Relaxed structures: Mg3N2

In Mg3N2, one N atom in 28 (6-fold site) was replaced by O or P. All runs used one cell of 70 atoms, in which the atoms and the lattice relaxed.

Mg3N2 (P63/mmc), relaxed in r2SCAN+rVV10:
{"group": "P6_3/mmc", "cell": {"a": 3.453, "c": 12.059}, "sites": [["Mg", "2b", 0, 0, 0.25], ["Mg", "4f", "1/3", "2/3", 0.0793], ["N", "2a", 0, 0, 0], ["N", "2c", "1/3", "2/3", 0.25]]}

O substituting for N (6-fold site) in Mg3N2 (P63/mmc), 1 in 28, relaxed in r2SCAN:
{"group": "P-3", "cell": {"a": 9.157, "c": 12.157}, "sites": [["Mg", "2c", 0, 0, 0.2555], ["Mg", "2d", "1/3", "2/3", 0.0801], ["Mg", "2d", "1/3", "2/3", 0.4209], ["Mg", "6g", 0.048, 0.8087, 0.4215], ["Mg", "6g", 0.049, 0.8038, 0.0814], ["Mg", "6g", 0.0951, 0.6185, 0.9189], ["Mg", "6g", 0.0953, 0.6185, 0.5789], ["Mg", "6g", 0.1425, 0.4288, 0.2521], ["Mg", "6g", 0.1438, 0.4286, 0.7477], ["N", "1b", 0, 0, 0.5], ["N", "2d", "1/3", "2/3", 0.2501], ["N", "6g", 0.0476, 0.8099, 0.25], ["N", "6g", 0.0951, 0.6182, 0.7492], ["N", "6g", 0.1424, 0.4263, 0.9999], ["N", "6g", 0.143, 0.4286, 0.4999], ["O", "1a", 0, 0, 0]]}

O substituting for N (6-fold site) in Mg3N2 (P63/mmc), 1 in 28, relaxed in PBEsol:
{"group": "P-3", "cell": {"a": 9.165, "c": 12.195}, "sites": [["Mg", "2c", 0, 0, 0.255], ["Mg", "2d", "1/3", "2/3", 0.0803], ["Mg", "2d", "1/3", "2/3", 0.4207], ["Mg", "6g", 0.048, 0.2391, 0.4213], ["Mg", "6g", 0.0489, 0.2452, 0.0815], ["Mg", "6g", 0.0952, 0.4768, 0.9188], ["Mg", "6g", 0.0952, 0.4767, 0.579], ["Mg", "6g", 0.1425, 0.7137, 0.2521], ["Mg", "6g", 0.1438, 0.7152, 0.7476], ["N", "1b", 0, 0, 0.5], ["N", "2d", "1/3", "2/3", 0.2501], ["N", "6g", 0.0476, 0.2377, 0.25], ["N", "6g", 0.0951, 0.4769, 0.7492], ["N", "6g", 0.1424, 0.7161, 0.9999], ["N", "6g", 0.1429, 0.7144, 0.5], ["O", "1a", 0, 0, 0]]}

O substituting for N (6-fold site) in Mg3N2 (P63/mmc), 1 in 28, relaxed in r2SCAN+rVV10:
{"group": "P-3", "cell": {"a": 9.143, "c": 12.135}, "sites": [["Mg", "2c", 0, 0, 0.2557], ["Mg", "2d", "1/3", "2/3", 0.0801], ["Mg", "2d", "1/3", "2/3", 0.4209], ["Mg", "6g", 0.0479, 0.2393, 0.4215], ["Mg", "6g", 0.0489, 0.2449, 0.0814], ["Mg", "6g", 0.0951, 0.4766, 0.919], ["Mg", "6g", 0.0953, 0.4768, 0.5789], ["Mg", "6g", 0.1425, 0.7137, 0.2521], ["Mg", "6g", 0.1438, 0.7152, 0.7477], ["N", "1b", 0, 0, 0.5], ["N", "2d", "1/3", "2/3", 0.2501], ["N", "6g", 0.0476, 0.2376, 0.2501], ["N", "6g", 0.0951, 0.4769, 0.7492], ["N", "6g", 0.1424, 0.7161, 0.9999], ["N", "6g", 0.143, 0.7144, 0.4999], ["O", "1a", 0, 0, 0]]}

P substituting for N (6-fold site) in Mg3N2 (P63/mmc), 1 in 28, relaxed in r2SCAN:
{"group": "P-3", "cell": {"a": 9.219, "c": 12.133}, "sites": [["Mg", "2c", 0, 0, 0.2327], ["Mg", "2d", "1/3", "2/3", 0.5784], ["Mg", "2d", "1/3", "2/3", 0.9203], ["Mg", "6g", 0.0494, 0.2334, 0.5807], ["Mg", "6g", 0.0524, 0.2673, 0.9181], ["Mg", "6g", 0.0939, 0.4736, 0.4234], ["Mg", "6g", 0.0991, 0.4809, 0.0834], ["Mg", "6g", 0.1417, 0.7119, 0.747], ["Mg", "6g", 0.1434, 0.7145, 0.259], ["N", "1b", 0, 0, 0.5], ["N", "2d", "1/3", "2/3", 0.7486], ["N", "6g", 0.049, 0.2414, 0.7492], ["N", "6g", 0.096, 0.4769, 0.2534], ["N", "6g", 0.1422, 0.7145, 0.4987], ["N", "6g", 0.1444, 0.7076, 0.9991], ["P", "1a", 0, 0, 0]]}

P substituting for N (6-fold site) in Mg3N2 (P63/mmc), 1 in 28, relaxed in PBEsol:
{"group": "P-3", "cell": {"a": 9.226, "c": 12.173}, "sites": [["Mg", "2c", 0, 0, 0.2325], ["Mg", "2d", "1/3", "2/3", 0.0798], ["Mg", "2d", "1/3", "2/3", 0.4214], ["Mg", "6g", 0.0495, 0.2333, 0.4191], ["Mg", "6g", 0.0525, 0.2678, 0.082], ["Mg", "6g", 0.0939, 0.4735, 0.5767], ["Mg", "6g", 0.0992, 0.4809, 0.9164], ["Mg", "6g", 0.1417, 0.7118, 0.253], ["Mg", "6g", 0.1434, 0.7145, 0.7411], ["N", "1b", 0, 0, 0.5], ["N", "2d", "1/3", "2/3", 0.2513], ["N", "6g", 0.049, 0.2412, 0.2507], ["N", "6g", 0.0961, 0.477, 0.7466], ["N", "6g", 0.1422, 0.7146, 0.5013], ["N", "6g", 0.1443, 0.7075, 0.001], ["P", "1a", 0, 0, 0]]}

P substituting for N (6-fold site) in Mg3N2 (P63/mmc), 1 in 28, relaxed in r2SCAN+rVV10:
{"group": "P-3", "cell": {"a": 9.205, "c": 12.112}, "sites": [["Mg", "2c", 0, 0, 0.2327], ["Mg", "2d", "1/3", "2/3", 0.0797], ["Mg", "2d", "1/3", "2/3", 0.4216], ["Mg", "6g", 0.0495, 0.8161, 0.4193], ["Mg", "6g", 0.0524, 0.785, 0.0819], ["Mg", "6g", 0.0938, 0.6203, 0.5765], ["Mg", "6g", 0.0992, 0.6183, 0.9166], ["Mg", "6g", 0.1417, 0.4298, 0.2529], ["Mg", "6g", 0.1434, 0.4289, 0.7409], ["N", "1b", 0, 0, 0.5], ["N", "2d", "1/3", "2/3", 0.2514], ["N", "6g", 0.049, 0.8076, 0.2508], ["N", "6g", 0.0961, 0.6191, 0.7466], ["N", "6g", 0.1422, 0.4277, 0.5014], ["N", "6g", 0.1444, 0.4368, 0.0011], ["P", "1a", 0, 0, 0]]}
